Relaxed surfaces of Ac2S3 (Pnma)

Miller indices refer to the conventional cell with roughly a = 7.8 Å, b = 4.3 Å, c = 16.4 Å. A slab's termination, or an adsorbate's site, needn't be the most stable one. Unless it was free, the lattice is the bulk crystal's, which may come from another functional.

A (100) slab (16 Ac and 24 S atoms), relaxed in r2SCAN:
40
Lattice="4.3213 0 0 0 16.4668 0 0 0 31.3317" pbc="T T F"
S 1.08 14.206 8.204
S 3.241 9.375 8.686
S 1.08 4.824 8.924
Ac 1.08 11.463 9.179
Ac 3.241 15.502 9.66
Ac 1.08 7.515 9.91
S 1.08 1.16 10.33
Ac 3.241 3.57 10.399
S 3.241 12.727 10.805
S 3.241 6.501 11.674
S 1.08 10.017 11.9
S 3.241 15.432 12.724
S 1.08 3.618 12.787
Ac 1.08 13.133 13.002
Ac 3.241 8.985 13.638
Ac 1.08 0.793 13.741
Ac 3.241 4.874 14.427
S 1.08 7.136 14.634
S 3.241 11.87 14.613
S 3.241 1.781 15.545
S 1.08 14.686 15.786
S 1.08 4.597 16.718
S 3.241 9.331 16.697
Ac 1.08 11.593 16.904
Ac 3.241 15.674 17.591
Ac 1.08 7.482 17.693
Ac 3.241 3.334 18.329
S 3.241 12.849 18.545
S 1.08 1.034 18.608
S 3.241 6.45 19.432
S 1.08 9.966 19.657
S 1.08 3.74 20.527
Ac 1.08 12.897 20.933
S 3.241 15.307 21.002
Ac 3.241 8.952 21.422
Ac 1.08 0.965 21.672
Ac 3.241 5.004 22.153
S 3.241 11.642 22.408
S 1.08 7.092 22.646
S 3.241 2.261 23.128

A (101) slab (16 Ac and 24 S atoms), relaxed in r2SCAN:
40
Lattice="4.3213 0 0 0 18.2433 0 0 0 30.7358" pbc="T T F"
Ac 1.08 9.035 8.352
S 3.241 6.973 8.616
S 3.241 10.967 8.671
S 3.241 14.419 9.596
Ac 1.08 16.396 10.215
Ac 1.08 5.85 10.603
Ac 1.08 12.403 10.596
S 1.08 3.05 10.731
S 3.241 18.025 11.14
S 1.08 9.051 11.195
Ac 3.241 2.508 12.605
S 3.241 5.841 12.566
S 3.241 11.901 12.675
S 1.08 14.945 12.734
Ac 3.241 8.909 13.244
S 1.08 0.531 13.933
Ac 3.241 16.709 13.964
S 1.08 3.772 14.765
Ac 1.08 12.709 14.939
S 1.08 7.682 14.951
Ac 3.241 5.534 15.797
S 3.241 10.562 15.785
S 3.241 14.471 15.971
Ac 1.08 1.534 16.771
S 3.241 17.712 16.803
Ac 1.08 9.334 17.492
S 3.241 3.298 18.001
S 1.08 6.342 18.061
Ac 1.08 15.735 18.13
S 1.08 12.403 18.17
S 3.241 9.193 19.541
S 1.08 0.218 19.596
S 3.241 15.193 20.005
Ac 3.241 5.84 20.14
Ac 3.241 12.394 20.132
Ac 3.241 1.848 20.521
S 1.08 3.824 21.14
S 1.08 7.277 22.065
S 1.08 11.271 22.12
Ac 3.241 9.208 22.384

A (111) slab (24 Ac and 36 S atoms), relaxed in r2SCAN:
60
Lattice="8.963 0 0 2.0835 16.8964 0 0 0 26.4684" pbc="T T F"
S 7.164 8.561 7.723
S 1.735 1.826 8.042
S 8.51 16.132 8.131
Ac 7.944 6.003 8.676
S 2.769 10.847 8.848
S 3.758 14.633 8.9
S 5.123 5.356 9.158
Ac 9.996 13.918 9.215
Ac 4.563 8.301 9.269
Ac 5.771 16.703 9.296
Ac 8.192 1.112 9.611
S 1.756 6.93 9.697
Ac 9.175 9.643 9.727
Ac 2.707 3.729 9.947
S 7.71 12.171 10.012
Ac 4.736 12.401 10.572
S 5.299 2.013 10.705
S 8.598 3.925 10.721
S 7.054 7.569 10.949
S 1.607 1.12 11.413
S 9.647 15.766 11.586
S 6.001 14.993 11.767
S 4.143 9.366 11.987
Ac 6.1 4.894 12.148
S 2.336 13 12.117
S 9.388 9.962 12.647
S 3.11 4.393 12.807
Ac 2.155 7.255 12.893
Ac 8.296 13.108 12.864
Ac 3.384 15.668 13.15
Ac 5.579 0.38 13.318
Ac 0.667 2.94 13.605
Ac 6.808 8.793 13.576
S 5.853 11.655 13.662
S 8.538 6.086 13.822
Ac 2.863 11.154 14.32
S 6.627 3.049 14.351
S 4.82 6.682 14.481
S 2.962 1.055 14.701
S 8.279 0.282 14.882
S 7.356 14.928 15.056
S 1.909 8.479 15.519
S 9.328 12.123 15.748
S 3.664 14.035 15.763
Ac 4.227 3.648 15.896
S 1.253 3.877 16.456
Ac 6.256 12.319 16.521
Ac 8.751 6.405 16.741
S 7.207 9.118 16.771
Ac 9.734 14.937 16.858
Ac 4.4 7.747 17.199
Ac 5.275 16.241 17.173
Ac 7.93 2.13 17.253
S 3.84 10.692 17.311
S 5.205 1.415 17.568
S 6.194 5.201 17.621
Ac 9.982 10.045 17.792
S 2.536 16.812 18.337
S 7.228 14.222 18.427
S 1.799 7.487 18.745

A (201) slab (24 Ac and 36 S atoms), relaxed in r2SCAN with the first 28 atoms held:
60
Lattice="4.3213 0 0 0 33.8569 0 0 0 30.342" pbc="T T F"
S 3.241 18.673 12.756
Ac 3.241 9.156 12.976
S 3.241 30.082 13.003
S 3.241 12.172 13.238
S 1.08 21.685 13.285
S 1.08 3.775 13.519
Ac 1.08 24.701 13.547
S 1.08 15.183 13.767
S 1.08 7.626 14.432
S 3.241 33.036 14.504
Ac 3.241 5.388 14.804
S 1.08 27.633 14.834
Ac 1.08 1.202 15.113
Ac 3.241 16.638 15.229
Ac 3.241 20.825 15.159
Ac 1.08 30.871 15.183
Ac 1.08 12.451 15.538
S 3.241 24.063 15.508
S 1.08 18.66 15.838
S 3.241 10.213 15.91
S 3.241 2.656 16.575
S 3.241 14.064 16.823
Ac 3.241 26.995 16.795
S 1.08 5.667 17.104
S 3.241 30.011 17.057
S 1.08 21.614 17.339
Ac 1.08 8.683 17.366
S 1.08 33.022 17.586
S 3.241 8.241 8.119
Ac 1.08 10.339 8.295
S 3.241 12.133 9.07
S 1.08 3.899 9.451
Ac 1.08 6.688 9.768
S 1.08 30.884 10.217
S 3.241 15.329 10.662
S 1.08 9.698 11.049
Ac 3.241 3.061 11.245
Ac 1.08 13.195 11.248
Ac 3.241 32.437 11.379
Ac 1.08 17.246 11.581
S 1.08 0.82 11.669
S 3.241 6.265 11.714
Ac 1.08 28.405 11.845
S 3.241 26.233 11.896
S 1.08 25.463 18.446
Ac 3.241 23.291 18.497
S 1.08 11.574 18.629
S 3.241 17.019 18.673
Ac 3.241 0.593 18.761
Ac 1.08 19.259 18.963
Ac 3.241 4.644 19.094
Ac 1.08 14.778 19.097
S 3.241 8.141 19.293
S 1.08 2.51 19.68
S 3.241 20.812 20.125
Ac 3.241 11.151 20.574
S 3.241 13.94 20.891
S 1.08 5.707 21.272
Ac 3.241 7.5 22.047
S 1.08 9.598 22.223
